Relaxed structures from a DFT study of W on Si's site in free-standing monolayer WSi2N4

They can include metastable forms and reference structures, such as a clean host or a free molecule. Learned potentials proposed many of the starting structures, and made any amorphous part.

A slab (N144Si71W37, charge +1, net moment 1 μB), relaxed in HSE06:
252
Lattice="17.3367 0 0 -8.6683 15.014 0 0 0 23" pbc="T T F"
N 1.444 0.836 7.979
N 4.333 0.835 7.973
N 7.223 0.835 7.968
N 10.114 0.835 7.969
N 13.004 0.835 7.974
N 15.893 0.836 7.98
N 0 3.336 7.976
N 2.889 3.336 7.972
N 5.778 3.336 7.968
N 8.668 3.337 7.964
N 11.559 3.336 7.968
N 14.448 3.335 7.973
N -1.444 5.838 7.969
N 1.445 5.838 7.969
N 4.334 5.838 7.967
N 7.223 5.839 7.962
N 10.113 5.839 7.962
N 13.003 5.837 7.967
N -2.889 8.341 7.965
N 0 8.341 7.967
N 2.89 8.341 7.965
N 5.779 8.342 7.963
N 8.668 8.342 7.962
N 11.557 8.342 7.963
N -4.335 10.845 7.967
N -1.445 10.845 7.967
N 1.446 10.845 7.967
N 4.336 10.846 7.968
N 7.224 10.846 7.968
N 10.112 10.846 7.968
N -5.781 13.349 7.974
N -2.891 13.348 7.97
N 0 13.347 7.968
N 2.892 13.348 7.971
N 5.781 13.349 7.976
N 8.668 13.349 7.976
Si 5.78 6.673 8.449
Si 8.668 6.673 8.448
Si 11.557 6.673 8.449
Si -4.335 9.176 8.45
Si 7.224 9.175 8.45
Si 10.112 9.175 8.449
Si 0 1.67 8.464
Si 2.891 1.669 8.458
Si 5.78 1.669 8.455
Si 8.669 1.669 8.452
Si 11.558 1.669 8.456
Si 14.446 1.669 8.46
Si -1.446 4.172 8.455
Si 1.446 4.172 8.454
Si 4.335 4.171 8.455
Si 7.224 4.171 8.45
Si 10.113 4.171 8.45
Si 13.001 4.171 8.455
Si -2.89 6.674 8.451
Si 0 6.674 8.453
Si 2.89 6.674 8.452
Si -1.445 9.176 8.452
Si 1.445 9.176 8.452
Si 4.335 9.176 8.45
Si -5.779 11.678 8.454
Si -2.89 11.678 8.453
Si 0 11.679 8.454
Si 2.89 11.679 8.454
Si 5.78 11.678 8.456
Si 8.668 11.678 8.456
Si -7.224 14.181 8.459
Si -4.334 14.181 8.458
Si -1.445 14.181 8.454
Si 1.445 14.181 8.455
Si 4.334 14.181 8.46
Si 7.224 14.181 8.461
N 0.001 1.67 10.205
N 2.891 1.669 10.199
N 5.778 1.669 10.193
N 8.669 1.669 10.189
N 11.56 1.669 10.194
N 14.447 1.669 10.201
N -1.448 4.17 10.195
N 1.448 4.172 10.195
N 4.334 4.169 10.194
N 7.223 4.171 10.187
N 10.113 4.171 10.187
N 13.003 4.168 10.194
N -2.891 6.673 10.189
N 0 6.672 10.191
N 2.89 6.673 10.189
N 5.78 6.672 10.186
N 8.668 6.673 10.185
N 11.557 6.672 10.186
N -4.335 9.176 10.186
N -1.445 9.175 10.189
N 1.445 9.175 10.189
N 4.335 9.176 10.187
N 7.225 9.176 10.187
N 10.112 9.176 10.186
N -5.781 11.679 10.192
N -2.89 11.679 10.19
N 0 11.678 10.19
N 2.891 11.679 10.191
N 5.781 11.68 10.193
N 8.668 11.682 10.195
N -7.228 14.182 10.201
N -4.336 14.182 10.196
N -1.445 14.181 10.191
N 1.446 14.181 10.192
N 4.337 14.182 10.198
N 7.227 14.183 10.203
W 2.892 0 11.441
W 5.781 0 11.435
W 8.668 0 11.432
W 11.556 0 11.436
W 14.445 0 11.444
W 1.46 2.511 11.437
W 4.339 2.503 11.44
W 7.226 2.504 11.43
W 10.111 2.504 11.43
W 12.999 2.502 11.442
W 15.879 2.509 11.439
W -2.894 5.01 11.434
W 0 5.008 11.434
W 2.894 5.01 11.435
W 5.781 5.006 11.43
W 8.668 5.006 11.428
W 11.556 5.006 11.43
W -1.446 7.509 11.431
W 1.446 7.509 11.431
W 4.337 7.509 11.428
W 7.225 7.507 11.427
W 10.112 7.507 11.427
W 12.999 7.509 11.427
W -2.89 10.009 11.43
W 0 10.01 11.431
W 2.89 10.01 11.43
W 5.78 10.008 11.429
W 8.668 10.008 11.43
W 11.557 10.007 11.428
W -7.222 12.508 11.438
W -4.333 12.51 11.434
W -1.445 12.512 11.432
W 1.445 12.512 11.433
W 4.334 12.511 11.435
W 7.222 12.51 11.44
W 8.668 15.007 11.445
N 0.005 1.692 12.679
N 2.893 1.664 12.696
N 5.787 1.67 12.675
N 8.668 1.67 12.672
N 11.55 1.67 12.676
N 14.446 1.663 12.7
N -1.447 4.179 12.678
N 1.446 4.179 12.681
N 4.338 4.174 12.678
N 7.225 4.172 12.671
N 10.111 4.172 12.672
N 12.999 4.174 12.678
N -2.896 6.68 12.672
N 0 6.675 12.676
N 2.895 6.68 12.672
N 5.781 6.674 12.67
N 8.668 6.673 12.67
N 11.555 6.674 12.67
N -4.336 9.174 12.669
N -1.446 9.176 12.673
N 1.446 9.176 12.673
N 4.336 9.174 12.67
N 7.224 9.173 12.671
N 10.112 9.173 12.67
N -5.777 11.669 12.673
N -2.889 11.676 12.674
N 0 11.677 12.674
N 2.889 11.676 12.675
N 5.777 11.67 12.674
N 8.669 11.673 12.678
N -7.218 14.178 12.686
N -4.332 14.178 12.68
N -1.443 14.18 12.675
N 1.443 14.18 12.676
N 4.331 14.178 12.682
N 7.218 14.181 12.692
Si 2.967 1.664 14.43
Si 5.81 1.669 14.408
Si 8.668 1.669 14.406
Si 11.527 1.669 14.409
Si 14.372 1.662 14.435
Si -1.503 4.247 14.4
Si 1.499 4.245 14.405
Si 4.353 4.18 14.411
Si 7.229 4.174 14.406
Si 10.107 4.174 14.406
Si 12.983 4.179 14.411
Si -2.909 6.701 14.405
Si 0 6.698 14.409
Si 2.908 6.7 14.405
Si 5.786 6.675 14.405
Si 8.668 6.672 14.405
Si 11.55 6.675 14.405
Si -4.337 9.174 14.404
Si -1.446 9.182 14.408
Si 1.445 9.182 14.408
Si 4.336 9.174 14.404
Si 7.224 9.167 14.405
Si 10.112 9.167 14.405
Si -5.765 11.647 14.406
Si 5.764 11.648 14.408
Si -2.883 11.672 14.409
Si 0 11.677 14.409
Si 2.883 11.672 14.41
Si 8.668 11.657 14.411
Si -7.181 14.103 14.411
Si 7.179 14.11 14.421
Si -4.312 14.165 14.414
Si -1.437 14.176 14.41
Si 1.437 14.176 14.41
Si 4.311 14.166 14.416
W 0 1.666 14.544
N 4.386 0.822 14.91
N 7.237 0.83 14.901
N 10.099 0.83 14.901
N 12.95 0.823 14.911
N 2.898 3.341 14.91
N 5.788 3.337 14.899
N 8.668 3.337 14.896
N 11.548 3.337 14.9
N 14.437 3.341 14.909
N -0.004 3.51 14.926
N 4.34 5.845 14.898
N 7.226 5.84 14.896
N 10.11 5.84 14.896
N 12.996 5.845 14.898
N -1.464 5.887 14.903
N 1.462 5.887 14.904
N 5.779 8.34 14.895
N 8.668 8.338 14.896
N 11.557 8.34 14.895
N -2.894 8.355 14.899
N 0 8.355 14.9
N 2.893 8.355 14.899
N -4.324 10.832 14.899
N -1.442 10.844 14.9
N 1.441 10.844 14.9
N 4.324 10.832 14.9
N 7.22 10.834 14.899
N 10.116 10.834 14.898
N -5.744 13.303 14.906
N -2.876 13.337 14.902
N 0 13.342 14.901
N 2.875 13.337 14.903
N 5.743 13.304 14.909
N 8.668 13.335 14.904
N 1.601 0.731 15.008
N 15.733 0.735 15.038

A slab (N144Si71W37, net moment 2 μB), relaxed in HSE06:
252
Lattice="17.3367 0 0 -8.6683 15.014 0 0 0 23" pbc="T T F"
N 1.446 0.834 7.969
N 4.333 0.834 7.967
N 7.222 0.834 7.962
N 10.114 0.834 7.962
N 13.003 0.834 7.967
N 15.891 0.834 7.969
N 0 3.338 7.969
N 2.888 3.335 7.97
N 5.777 3.336 7.963
N 8.668 3.336 7.957
N 11.56 3.336 7.963
N 14.449 3.335 7.97
N -1.444 5.838 7.967
N 1.444 5.838 7.967
N 4.333 5.837 7.963
N 7.223 5.839 7.955
N 10.113 5.839 7.955
N 13.004 5.837 7.963
N -2.889 8.34 7.962
N 0 8.34 7.965
N 2.889 8.34 7.962
N 5.779 8.341 7.957
N 8.668 8.342 7.955
N 11.558 8.341 7.957
N -4.335 10.844 7.962
N -1.445 10.843 7.963
N 1.445 10.843 7.963
N 4.335 10.844 7.962
N 7.224 10.846 7.963
N 10.112 10.846 7.963
N -5.779 13.347 7.967
N -2.891 13.347 7.965
N 0 13.346 7.963
N 2.891 13.347 7.965
N 5.779 13.347 7.967
N 8.668 13.348 7.97
Si 8.668 6.673 8.448
Si 0 1.668 8.458
Si 2.89 1.668 8.462
Si 5.778 1.668 8.457
Si 8.668 1.668 8.452
Si 11.558 1.668 8.457
Si 14.447 1.668 8.462
Si -1.445 4.171 8.462
Si 1.444 4.171 8.462
Si 4.333 4.17 8.46
Si 7.223 4.171 8.451
Si 10.113 4.171 8.451
Si 13.003 4.17 8.46
Si -2.889 6.673 8.457
Si 0 6.672 8.462
Si 2.889 6.673 8.457
Si 5.779 6.673 8.451
Si 11.558 6.673 8.451
Si -4.334 9.175 8.452
Si -1.445 9.175 8.456
Si 1.445 9.175 8.456
Si 4.334 9.175 8.452
Si 7.224 9.175 8.451
Si 10.113 9.175 8.451
Si -5.779 11.678 8.457
Si -2.89 11.678 8.456
Si 0 11.678 8.456
Si 2.89 11.678 8.456
Si 5.779 11.678 8.457
Si 8.668 11.678 8.46
Si -7.223 14.18 8.462
Si -4.335 14.18 8.462
Si -1.445 14.18 8.456
Si 1.445 14.18 8.456
Si 4.334 14.18 8.462
Si 7.223 14.18 8.462
N 0 1.668 10.189
N 2.893 1.668 10.198
N 5.777 1.668 10.191
N 8.668 1.668 10.185
N 11.559 1.668 10.191
N 14.443 1.668 10.198
N -1.446 4.174 10.198
N 1.446 4.174 10.198
N 4.331 4.169 10.194
N 7.223 4.172 10.184
N 10.114 4.172 10.184
N 13.005 4.169 10.194
N -2.889 6.672 10.191
N 0 6.67 10.196
N 2.889 6.672 10.191
N 5.779 6.672 10.184
N 8.668 6.673 10.181
N 11.557 6.672 10.184
N -4.334 9.175 10.185
N -1.444 9.175 10.19
N 1.444 9.175 10.19
N 4.334 9.175 10.185
N 7.225 9.175 10.184
N 10.112 9.175 10.184
N -5.78 11.679 10.191
N -2.89 11.678 10.19
N 0 11.678 10.189
N 2.89 11.678 10.19
N 5.78 11.679 10.191
N 8.668 11.681 10.194
N -7.221 14.177 10.198
N -4.337 14.181 10.196
N -1.446 14.18 10.19
N 1.445 14.18 10.19
N 4.336 14.181 10.196
N 7.221 14.177 10.198
W 2.89 0 11.446
W 5.78 0 11.434
W 8.668 0.001 11.43
W 11.556 0 11.434
W 14.447 0 11.446
W 1.459 2.51 11.431
W 4.337 2.502 11.44
W 7.225 2.504 11.426
W 10.111 2.504 11.426
W 12.999 2.502 11.441
W 15.878 2.51 11.431
W -2.891 5.008 11.441
W 0 5.005 11.446
W 2.891 5.008 11.44
W 5.78 5.005 11.428
W 8.668 5.006 11.424
W 11.557 5.005 11.428
W -1.446 7.508 11.434
W 1.445 7.508 11.434
W 4.337 7.508 11.426
W 7.225 7.506 11.424
W 10.112 7.506 11.424
W 13 7.508 11.426
W -2.89 10.009 11.43
W 0 10.01 11.432
W 2.89 10.009 11.43
W 5.78 10.007 11.426
W 8.668 10.008 11.428
W 11.557 10.007 11.426
W -7.222 12.509 11.44
W -4.334 12.511 11.434
W -1.445 12.512 11.432
W 1.445 12.512 11.432
W 4.334 12.511 11.434
W 7.221 12.509 11.44
W 8.668 14.998 11.431
N 0 1.668 12.604
N 2.894 1.666 12.697
N 5.79 1.671 12.672
N 8.668 1.671 12.668
N 11.547 1.671 12.672
N 14.442 1.666 12.697
N -1.446 4.176 12.697
N 1.445 4.176 12.697
N 4.339 4.174 12.677
N 7.226 4.173 12.667
N 10.11 4.173 12.668
N 12.997 4.174 12.677
N -2.897 6.681 12.672
N 0 6.678 12.68
N 2.897 6.681 12.672
N 5.782 6.674 12.667
N 8.668 6.673 12.666
N 11.554 6.674 12.668
N -4.337 9.174 12.668
N -1.446 9.177 12.674
N 1.446 9.177 12.674
N 4.337 9.174 12.668
N 7.224 9.172 12.667
N 10.112 9.172 12.668
N -5.776 11.667 12.672
N -2.889 11.676 12.674
N 0 11.678 12.674
N 2.889 11.676 12.674
N 5.776 11.667 12.672
N 8.668 11.672 12.677
N -7.219 14.177 12.697
N -4.33 14.178 12.68
N -1.443 14.18 12.674
N 1.443 14.18 12.674
N 4.33 14.178 12.68
N 7.219 14.177 12.697
Si 2.949 1.657 14.448
Si 5.807 1.669 14.405
Si 8.668 1.67 14.401
Si 11.529 1.669 14.405
Si 14.387 1.657 14.448
Si -1.464 4.228 14.448
Si 1.465 4.228 14.448
Si 4.343 4.176 14.412
Si 7.227 4.174 14.401
Si 10.109 4.174 14.401
Si 12.994 4.176 14.412
Si -2.905 6.697 14.405
Si 0 6.694 14.417
Si 2.905 6.697 14.405
Si 5.784 6.674 14.401
Si 8.668 6.673 14.4
Si 11.553 6.674 14.401
Si -4.336 9.174 14.401
Si -1.446 9.182 14.408
Si 1.446 9.182 14.408
Si 4.336 9.174 14.401
Si 7.225 9.17 14.401
Si 10.112 9.17 14.401
Si -5.766 11.652 14.405
Si -2.885 11.673 14.408
Si 0 11.678 14.408
Si 2.884 11.673 14.408
Si 5.765 11.652 14.405
Si 8.668 11.667 14.412
Si -7.184 14.134 14.448
Si 7.184 14.134 14.448
Si -4.316 14.17 14.417
Si -1.439 14.178 14.408
Si 1.438 14.178 14.408
Si 4.316 14.17 14.417
W -0.001 1.668 14.458
N 4.396 0.824 14.908
N 7.239 0.832 14.9
N 10.097 0.832 14.9
N 12.94 0.824 14.908
N 2.903 3.344 14.917
N 5.789 3.339 14.898
N 8.668 3.339 14.894
N 11.547 3.339 14.898
N 14.434 3.344 14.917
N 4.342 5.847 14.898
N 7.226 5.841 14.895
N 10.11 5.841 14.895
N 12.995 5.847 14.898
N -1.467 5.898 14.908
N 1.467 5.898 14.908
N 5.78 8.34 14.894
N 8.668 8.338 14.895
N 11.556 8.34 14.894
N -2.895 8.356 14.9
N 0 8.359 14.904
N 2.895 8.356 14.9
N -4.324 10.831 14.9
N -1.442 10.845 14.902
N 1.442 10.845 14.902
N 4.324 10.831 14.9
N 7.22 10.833 14.898
N 10.116 10.833 14.898
N -5.74 13.297 14.908
N -2.874 13.337 14.904
N 0 13.343 14.902
N 2.874 13.337 14.904
N 5.739 13.297 14.908
N 8.668 13.33 14.917
N 1.637 0.723 15.045
N 15.699 0.723 15.045
N 0 3.559 15.045

A slab (N144Si71W37, charge -1, net moment 3 μB), relaxed in r2SCAN+rVV10:
252
Lattice="17.354 0 0 -8.677 15.029 0 0 0 23" pbc="T T F"
N 1.446 0.835 7.914
N 4.338 0.834 7.905
N 7.229 0.835 7.901
N 10.125 0.835 7.901
N 13.018 0.835 7.908
N 15.906 0.835 7.91
N -0.001 3.34 7.914
N 2.89 3.339 7.911
N 5.782 3.339 7.902
N 8.677 3.34 7.895
N 11.573 3.34 7.902
N 14.465 3.339 7.913
N -1.445 5.842 7.911
N 1.445 5.845 7.905
N 4.336 5.843 7.902
N 7.23 5.844 7.892
N 10.124 5.844 7.891
N 13.018 5.843 7.901
N -2.891 8.348 7.902
N 0 8.348 7.906
N 2.891 8.349 7.901
N 5.784 8.35 7.895
N 8.677 8.351 7.891
N 11.57 8.35 7.894
N -4.34 10.856 7.902
N -1.447 10.854 7.903
N 1.446 10.854 7.903
N 4.339 10.856 7.901
N 7.232 10.858 7.902
N 10.123 10.858 7.901
N -5.787 13.362 7.911
N -2.894 13.36 7.906
N 0 13.36 7.903
N 2.894 13.36 7.905
N 5.786 13.361 7.908
N 8.678 13.363 7.913
Si -0.001 1.67 8.413
Si 2.893 1.669 8.412
Si 5.783 1.67 8.405
Si 8.677 1.67 8.398
Si 11.571 1.67 8.404
Si 14.463 1.67 8.415
Si -1.445 4.174 8.419
Si 1.445 4.176 8.412
Si 4.336 4.174 8.41
Si 7.229 4.175 8.396
Si 10.124 4.175 8.394
Si 13.018 4.174 8.408
Si -2.891 6.678 8.405
Si 0 6.678 8.412
Si 2.891 6.678 8.405
Si 5.784 6.679 8.396
Si 8.677 6.68 8.39
Si 11.57 6.679 8.394
Si -4.338 9.185 8.397
Si -1.446 9.184 8.404
Si 1.446 9.184 8.404
Si 4.338 9.185 8.398
Si 7.231 9.186 8.394
Si 10.123 9.186 8.394
Si -5.786 11.692 8.406
Si -2.893 11.69 8.404
Si 0 11.689 8.403
Si 2.893 11.69 8.403
Si 5.785 11.691 8.404
Si 8.677 11.692 8.408
Si -7.231 14.196 8.419
Si -4.34 14.196 8.412
Si -1.447 14.195 8.404
Si 1.447 14.195 8.403
Si 4.34 14.195 8.41
Si 7.231 14.196 8.415
N -0.007 1.667 10.139
N 2.901 1.664 10.141
N 5.782 1.67 10.135
N 8.677 1.669 10.128
N 11.571 1.67 10.134
N 14.461 1.67 10.146
N 1.445 4.185 10.141
N 4.335 4.173 10.14
N 7.229 4.176 10.125
N 10.124 4.175 10.124
N 13.02 4.174 10.138
N -2.891 6.677 10.136
N 0 6.676 10.142
N 2.891 6.678 10.135
N 5.785 6.678 10.125
N 8.677 6.68 10.12
N 11.569 6.679 10.123
N -4.337 9.185 10.127
N -1.445 9.184 10.134
N 1.445 9.184 10.134
N 4.337 9.185 10.128
N 7.232 9.186 10.124
N 10.122 9.185 10.123
N -5.786 11.693 10.136
N -2.893 11.691 10.134
N 0 11.689 10.134
N 2.892 11.69 10.133
N 5.785 11.691 10.134
N 8.679 11.694 10.138
N -4.342 14.196 10.142
N -1.448 14.194 10.134
N 1.447 14.194 10.133
N 4.34 14.196 10.141
N 7.23 14.194 10.146
N -1.446 4.176 10.151
N -7.23 14.194 10.151
W 2.891 0.003 11.406
W 5.784 0.002 11.389
W 8.676 0.001 11.383
W 11.569 0.001 11.387
W 14.462 0.001 11.401
W 1.455 2.51 11.372
W 4.339 2.504 11.397
W 7.232 2.507 11.378
W 10.121 2.507 11.377
W 13.014 2.505 11.393
W 15.899 2.506 11.4
W -2.891 5.011 11.398
W 0.001 5.008 11.406
W 2.892 5.011 11.397
W 5.785 5.01 11.381
W 8.677 5.011 11.373
W 11.569 5.011 11.378
W -1.447 7.515 11.388
W 1.447 7.514 11.388
W 4.34 7.515 11.378
W 7.232 7.514 11.372
W 10.122 7.514 11.372
W 13.013 7.515 11.376
W -2.892 10.02 11.383
W 0 10.019 11.386
W 2.892 10.019 11.383
W 5.785 10.017 11.377
W 8.677 10.019 11.378
W 11.568 10.017 11.376
W -7.23 12.525 11.398
W -4.339 12.524 11.388
W -1.446 12.525 11.386
W 1.446 12.524 11.385
W 4.338 12.524 11.387
W 7.23 12.523 11.393
W 8.674 15.022 11.4
N 0.012 1.677 12.593
N 5.796 1.675 12.632
N 8.676 1.674 12.628
N 11.557 1.674 12.632
N 4.345 4.179 12.645
N 7.237 4.179 12.625
N 10.12 4.178 12.625
N 13.007 4.179 12.638
N -2.904 6.69 12.631
N -0.001 6.684 12.643
N 2.902 6.687 12.632
N 5.791 6.683 12.625
N 8.678 6.68 12.622
N 11.565 6.682 12.625
N -4.342 9.183 12.626
N -1.447 9.186 12.636
N 1.448 9.186 12.636
N 4.341 9.182 12.628
N 7.232 9.18 12.625
N 10.122 9.18 12.625
N -5.781 11.675 12.631
N -2.892 11.688 12.636
N 0 11.69 12.636
N 2.891 11.687 12.635
N 5.782 11.677 12.632
N 8.676 11.68 12.638
N -4.335 14.192 12.643
N -1.444 14.195 12.636
N 1.444 14.195 12.635
N 4.334 14.192 12.642
N 2.887 1.673 12.656
N 14.453 1.671 12.656
N -1.445 4.178 12.674
N 1.446 4.169 12.655
N -7.228 14.194 12.674
N 7.227 14.187 12.656
Si 14.437 1.649 14.412
Si 2.869 1.691 14.422
Si 5.794 1.673 14.369
Si 8.673 1.671 14.362
Si 11.547 1.67 14.367
Si 1.453 4.145 14.421
Si -1.485 4.237 14.435
Si 4.361 4.188 14.389
Si 7.239 4.178 14.359
Si 10.12 4.177 14.358
Si 13.004 4.176 14.373
Si -2.911 6.709 14.364
Si 0.009 6.681 14.384
Si 2.899 6.686 14.368
Si 5.791 6.686 14.359
Si 8.677 6.68 14.355
Si 11.564 6.681 14.358
Si -4.34 9.184 14.359
Si -1.444 9.187 14.371
Si 1.448 9.185 14.371
Si 4.337 9.181 14.362
Si 7.231 9.181 14.358
Si 10.121 9.18 14.358
Si -5.769 11.66 14.364
Si -2.889 11.69 14.371
Si 0 11.69 14.37
Si 2.889 11.687 14.37
Si 5.773 11.671 14.367
Si 8.672 11.68 14.373
Si -7.197 14.13 14.435
Si -4.333 14.202 14.384
Si -1.445 14.196 14.371
Si 1.442 14.193 14.37
Si 4.331 14.19 14.383
Si 7.201 14.183 14.412
W 0.15 1.757 14.496
N 4.374 0.844 14.857
N 7.24 0.836 14.862
N 10.106 0.834 14.863
N 12.959 0.83 14.869
N 5.811 3.345 14.861
N 8.68 3.342 14.856
N 11.554 3.343 14.86
N 14.431 3.347 14.885
N 2.955 3.377 14.941
N 7.237 5.849 14.854
N 10.12 5.847 14.854
N -1.48 5.919 14.872
N 1.471 5.872 14.857
N 4.356 5.865 14.861
N 13.004 5.854 14.858
N 8.677 8.346 14.854
N 11.567 8.348 14.855
N -2.901 8.369 14.864
N 0.002 8.36 14.868
N 2.897 8.358 14.862
N 5.788 8.352 14.856
N -4.326 10.838 14.864
N 4.329 10.841 14.862
N 7.226 10.84 14.86
N 10.125 10.84 14.858
N -1.443 10.856 14.866
N 1.444 10.855 14.866
N -5.738 13.293 14.872
N 5.752 13.313 14.869
N 8.667 13.33 14.885
N -2.882 13.356 14.868
N -0.001 13.358 14.866
N 2.88 13.352 14.867
N 15.727 0.731 14.989
N 1.67 0.646 15.109
N -0.052 3.628 15.108

A slab (N144Si71W37, charge -1, net moment 1 μB), relaxed in r2SCAN+rVV10:
252
Lattice="17.354 0 0 -8.677 15.029 0 0 0 23" pbc="T T F"
N 1.447 0.834 7.921
N 4.336 0.834 7.922
N 7.229 0.835 7.917
N 10.123 0.835 7.917
N 13.014 0.834 7.92
N 15.905 0.834 7.922
N -0.001 3.342 7.922
N 2.889 3.338 7.925
N 5.781 3.339 7.916
N 8.677 3.339 7.911
N 11.571 3.339 7.918
N 14.462 3.339 7.925
N -1.446 5.845 7.92
N 1.444 5.843 7.922
N 4.335 5.842 7.915
N 7.229 5.844 7.905
N 10.124 5.844 7.907
N 13.017 5.842 7.918
N -2.893 8.348 7.917
N -0.001 8.348 7.921
N 2.89 8.348 7.915
N 5.783 8.35 7.908
N 11.569 8.35 7.911
N 8.677 8.35 7.905
N -4.34 10.856 7.917
N -1.447 10.854 7.919
N 1.445 10.854 7.918
N 4.338 10.856 7.915
N 7.231 10.858 7.915
N 10.122 10.857 7.916
N -5.786 13.361 7.922
N -2.895 13.36 7.921
N -0.001 13.36 7.918
N 2.893 13.36 7.921
N 5.784 13.361 7.922
N 8.676 13.362 7.925
Si -0.001 1.67 8.419
Si 2.891 1.669 8.426
Si 5.783 1.669 8.42
Si 8.676 1.67 8.414
Si 11.57 1.67 8.421
Si 14.46 1.669 8.424
Si -1.447 4.176 8.424
Si 1.444 4.175 8.428
Si 4.335 4.173 8.421
Si 7.229 4.174 8.409
Si 10.124 4.174 8.412
Si 13.016 4.174 8.426
Si -2.892 6.678 8.421
Si -0.002 6.678 8.426
Si 2.89 6.678 8.418
Si 5.783 6.679 8.407
Si 8.677 6.679 8.404
Si 11.569 6.679 8.412
Si -4.339 9.184 8.414
Si -1.447 9.183 8.419
Si 1.445 9.184 8.418
Si 4.337 9.185 8.41
Si 7.23 9.185 8.407
Si 10.123 9.185 8.409
Si -5.786 11.691 8.42
Si -2.894 11.69 8.419
Si -0.001 11.689 8.419
Si 2.892 11.69 8.418
Si 5.784 11.691 8.418
Si 8.676 11.692 8.421
Si -7.231 14.195 8.426
Si -4.34 14.195 8.426
Si -1.448 14.194 8.419
Si 1.446 14.195 8.419
Si 4.338 14.196 8.426
Si 7.229 14.195 8.428
N 0.003 1.668 10.143
N 5.782 1.669 10.15
N 8.676 1.669 10.144
N 7.229 4.175 10.139
N 10.124 4.175 10.141
N 2.89 6.678 10.148
N 5.784 6.678 10.137
N 8.676 6.68 10.134
N 11.569 6.678 10.141
N -4.338 9.185 10.144
N -1.447 9.183 10.15
N 1.444 9.184 10.148
N 4.336 9.185 10.14
N 7.231 9.185 10.137
N 10.122 9.186 10.139
N -2.893 11.69 10.149
N -0.001 11.689 10.149
N 2.891 11.691 10.148
N 5.785 11.692 10.148
N -1.448 14.194 10.149
N 1.446 14.194 10.15
N 2.895 1.669 10.158
N 11.571 1.671 10.151
N 14.451 1.667 10.154
N -1.449 4.184 10.154
N 1.447 4.178 10.159
N 4.334 4.172 10.152
N 13.017 4.173 10.156
N -2.893 6.677 10.151
N -0.001 6.675 10.156
N -5.786 11.692 10.15
N 8.676 11.694 10.152
N -7.229 14.192 10.158
N -4.342 14.196 10.157
N 4.341 14.197 10.156
N 7.227 14.191 10.159
W 2.89 0.001 11.418
W 5.784 0 11.403
W 8.677 0.001 11.399
W 11.569 0.002 11.404
W 14.462 0.003 11.419
W 1.459 2.51 11.401
W 4.339 2.503 11.41
W 7.231 2.506 11.393
W 10.121 2.507 11.394
W 13.013 2.504 11.413
W 15.892 2.513 11.383
W -2.893 5.011 11.414
W -0.003 5.007 11.419
W 2.892 5.012 11.409
W 5.785 5.01 11.392
W 8.676 5.011 11.387
W 11.568 5.01 11.398
W -1.448 7.513 11.404
W 1.445 7.514 11.402
W 4.34 7.515 11.389
W 7.231 7.514 11.386
W 10.121 7.514 11.387
W 13.013 7.514 11.394
W -2.893 10.019 11.399
W -0.001 10.019 11.401
W 2.891 10.019 11.397
W 5.785 10.017 11.389
W 8.676 10.019 11.392
W 11.568 10.018 11.393
W -7.23 12.524 11.41
W -4.339 12.524 11.403
W -1.447 12.524 11.401
W 1.446 12.525 11.401
W 4.338 12.525 11.402
W 7.228 12.523 11.409
W 8.678 15.015 11.401
N -0.004 1.672 12.568
N 5.795 1.673 12.648
N 8.676 1.673 12.644
N 11.558 1.674 12.649
N 7.232 4.178 12.64
N 10.115 4.179 12.641
N -2.902 6.686 12.649
N 2.903 6.69 12.644
N 5.788 6.681 12.638
N 8.675 6.681 12.637
N 11.561 6.683 12.641
N -4.342 9.183 12.644
N 4.341 9.182 12.64
N 7.231 9.18 12.638
N 10.12 9.181 12.64
N -5.783 11.678 12.648
N 5.78 11.674 12.644
N 2.893 1.669 12.678
N 14.465 1.675 12.673
N -1.449 4.168 12.673
N 1.448 4.178 12.682
N 4.346 4.179 12.651
N 13.007 4.179 12.663
N 0 6.682 12.657
N -1.448 9.185 12.651
N 1.447 9.185 12.65
N -2.892 11.687 12.651
N -0.001 11.689 12.651
N 2.891 11.688 12.65
N 8.677 11.68 12.651
N -7.23 14.193 12.678
N -4.335 14.192 12.658
N -1.445 14.194 12.651
N 1.444 14.195 12.651
N 4.335 14.192 12.657
N 7.228 14.19 12.681
W -0.13 1.742 14.426
Si 2.908 1.652 14.442
Si 5.803 1.669 14.383
Si 8.681 1.671 14.379
Si 11.565 1.673 14.387
Si 14.503 1.705 14.448
Si -1.455 4.119 14.448
Si 1.49 4.236 14.444
Si 4.351 4.176 14.387
Si 7.233 4.177 14.373
Si 10.112 4.178 14.374
Si 12.987 4.191 14.409
Si -2.897 6.681 14.387
Si -0.013 6.674 14.4
Si 2.909 6.708 14.377
Si 5.789 6.681 14.371
Si 8.675 6.68 14.37
Si 11.561 6.687 14.374
Si -4.338 9.18 14.379
Si -1.448 9.183 14.387
Si 1.443 9.185 14.386
Si 4.339 9.184 14.373
Si 7.232 9.179 14.371
Si 10.122 9.181 14.374
Si -5.775 11.673 14.383
Si -2.89 11.686 14.386
Si -0.001 11.689 14.385
Si 2.889 11.691 14.386
Si 5.768 11.659 14.377
Si 8.682 11.678 14.387
Si 7.198 14.125 14.443
Si -7.208 14.19 14.442
Si -4.332 14.19 14.398
Si -1.442 14.193 14.386
Si 1.446 14.196 14.387
Si 4.336 14.207 14.4
N 4.39 0.829 14.884
N 7.245 0.833 14.878
N 10.114 0.835 14.878
N 12.987 0.847 14.873
N 2.926 3.349 14.901
N 5.799 3.342 14.875
N 8.671 3.342 14.872
N 11.538 3.345 14.878
N 7.233 5.847 14.868
N 10.115 5.849 14.869
N -1.471 5.861 14.873
N 1.48 5.917 14.884
N 4.35 5.854 14.871
N 12.995 5.868 14.878
N 5.786 8.348 14.868
N 8.676 8.346 14.868
N -2.897 8.356 14.878
N -0.003 8.356 14.882
N 2.9 8.368 14.877
N 11.564 8.353 14.872
N -4.33 10.842 14.878
N 4.326 10.837 14.877
N 7.228 10.84 14.871
N 10.128 10.84 14.875
N -1.444 10.853 14.881
N 1.443 10.855 14.88
N -5.755 13.317 14.884
N 5.739 13.292 14.884
N 8.685 13.326 14.901
N -2.881 13.352 14.883
N 0.001 13.357 14.881
N 2.884 13.357 14.882
N 14.384 3.384 14.973
N 15.701 0.644 15.093
N 1.614 0.739 15.054
N 0.063 3.611 15.095
